Relaxed surfaces of LaFeO3 (Pnma)

Miller indices refer to the conventional cell with roughly a = 5.6 Å, b = 7.9 Å, c = 5.6 Å. A slab's termination, or an adsorbate's site, needn't be the most stable one. Unless it was free, the lattice is the bulk crystal's, which may come from another functional.

A (100) slab (8 Fe, 8 La and 24 O atoms), relaxed in r2SCAN+U:
40
Lattice="5.5572 0 0 0 7.8691 0 0 0 26.4294" pbc="T T F"
O 1.013 4.033 8.091
O 1.013 7.77 8.091
La 0.151 1.967 8.85
O 3.198 5.902 8.86
O 2.555 1.967 9.111
Fe 2.64 4.031 9.091
La 0.022 5.902 9.134
Fe 2.64 7.773 9.091
O 4.385 0.264 10.12
O 4.386 3.671 10.12
O 1.654 4.248 10.73
O 1.654 7.556 10.73
La 2.881 1.967 11.572
O 5.161 5.902 11.718
O 0.407 1.967 11.808
Fe 5.548 3.96 11.783
Fe 5.548 7.844 11.783
La 2.776 5.902 12.1
O 3.967 0.297 12.976
O 3.967 3.637 12.976
O 1.189 4.232 13.453
O 1.189 7.572 13.453
La 5.555 1.967 14.329
Fe 2.77 0.025 14.647
Fe 2.77 3.91 14.647
O 3.185 5.902 14.622
O 2.383 1.967 14.711
La 0.103 5.902 14.858
O 4.433 0.313 15.7
O 4.433 3.621 15.7
O 1.607 4.199 16.309
O 1.607 7.605 16.309
Fe 5.418 0.096 17.338
La 2.801 1.967 17.295
Fe 5.419 3.839 17.338
O 5.333 5.902 17.319
O 0.42 1.967 17.569
La 2.929 5.902 17.58
O 3.792 0.099 18.338
O 3.792 3.836 18.338

A (001) slab (8 Fe, 8 La and 24 O atoms), relaxed in r2SCAN+U:
40
Lattice="5.5883 0 0 0 7.8691 0 0 0 26.3766" pbc="T T F"
O 3.744 3.975 8.121
O 3.744 7.828 8.121
O 0.258 1.968 8.683
La 2.812 1.967 9.001
La 2.729 5.902 8.963
Fe 5.411 0.075 9.067
Fe 5.411 3.859 9.067
O 0.12 5.902 9.161
O 1.567 0.157 10.205
O 1.567 3.778 10.205
O 4.445 0.325 10.708
O 4.445 3.61 10.708
O 3.015 5.902 11.333
La 5.519 5.902 11.739
La 0.227 1.968 11.796
Fe 2.812 3.966 11.799
Fe 2.812 7.837 11.799
O 2.689 1.967 12.169
O 1.229 4.275 12.982
O 1.229 7.529 12.982
O 4.023 4.275 13.394
O 4.023 7.529 13.394
O 5.483 1.967 14.207
La 3.021 1.967 14.581
Fe 0.018 3.966 14.578
La 2.725 5.902 14.638
Fe 0.018 7.837 14.578
O 0.221 5.902 15.044
O 1.651 0.325 15.668
O 1.651 3.61 15.668
O 4.361 0.157 16.171
O 4.361 3.778 16.171
O 2.914 5.901 17.216
Fe 2.617 0.075 17.31
Fe 2.617 3.859 17.31
La 0.018 1.967 17.376
La 5.523 5.902 17.414
O 3.052 1.967 17.694
O 0.95 3.975 18.255
O 0.95 7.828 18.255

A (120) slab (16 Fe, 16 La and 48 O atoms), relaxed in r2SCAN+U:
80
Lattice="5.5572 0 0 0 13.6689 0 0 0 28.2031" pbc="T T F"
O 3.571 12.307 7.861
O 1.843 5.569 7.964
La 2.758 10.283 8.477
Fe 2.772 0.063 8.683
La 2.798 3.591 8.654
O 5.058 3.732 8.689
Fe 2.827 6.912 8.728
O 4.209 8.155 8.729
O 0.503 10.521 8.667
O 1.529 1.458 8.889
O 4.222 0.921 9.517
O 1.516 7.944 9.616
Fe 0.008 2.319 9.926
La 5.411 12.419 9.938
La 0.158 5.744 10.002
Fe 5.509 9.131 9.96
O 3.346 5.726 10.141
O 2.231 12.666 10.194
O 3.954 10.366 10.495
O 1.352 3.719 10.676
O 4.049 3.133 11.137
O 1.22 10.198 11.293
O 5.088 7.948 11.583
La 2.803 1.113 11.706
O 0.437 1.244 11.69
Fe 2.826 4.596 11.744
Fe 2.733 11.431 11.742
La 2.719 8.162 11.843
O 4.334 12.609 12.1
O 1.517 6.034 12.263
O 4.304 5.404 12.756
O 1.567 12.52 12.902
La 5.526 3.32 13.163
Fe 5.537 6.87 13.231
Fe 0.008 0.029 13.253
O 3.214 10.215 13.258
O 2.346 3.504 13.356
La 0.033 10.407 13.366
O 4.03 1.222 13.777
O 1.216 8.316 13.936
O 3.995 7.716 14.268
O 1.252 1.142 14.427
La 2.812 5.625 14.837
O 5.125 12.529 14.848
O 0.435 5.817 14.946
Fe 2.787 2.334 14.95
Fe 2.758 9.162 14.973
La 2.748 12.713 15.04
O 4.346 3.513 15.302
O 1.526 10.629 15.448
O 4.296 9.998 15.941
O 1.556 3.423 16.104
La 5.498 7.87 16.361
O 3.215 1.119 16.514
La 0.025 1.25 16.498
Fe 5.511 4.601 16.462
Fe 0.048 11.436 16.46
O 2.309 8.085 16.622
O 3.999 5.834 16.911
O 1.27 12.899 17.066
O 4.13 12.314 17.527
O 1.176 5.666 17.709
O 5.009 3.367 18.01
O 0.567 10.306 18.063
Fe 2.73 6.902 18.244
La 2.937 10.289 18.201
Fe 2.786 0.045 18.278
La 2.633 3.613 18.265
O 4.294 8.088 18.588
O 1.444 1.443 18.686
O 4.307 0.906 19.315
Fe 5.551 2.3 19.521
O 3.281 5.511 19.537
O 1.43 7.877 19.475
Fe 0.048 9.121 19.476
O 2.279 12.301 19.515
La 0.019 12.442 19.55
La 5.536 5.749 19.726
O 4.622 10.463 20.24
O 0.791 3.726 20.344
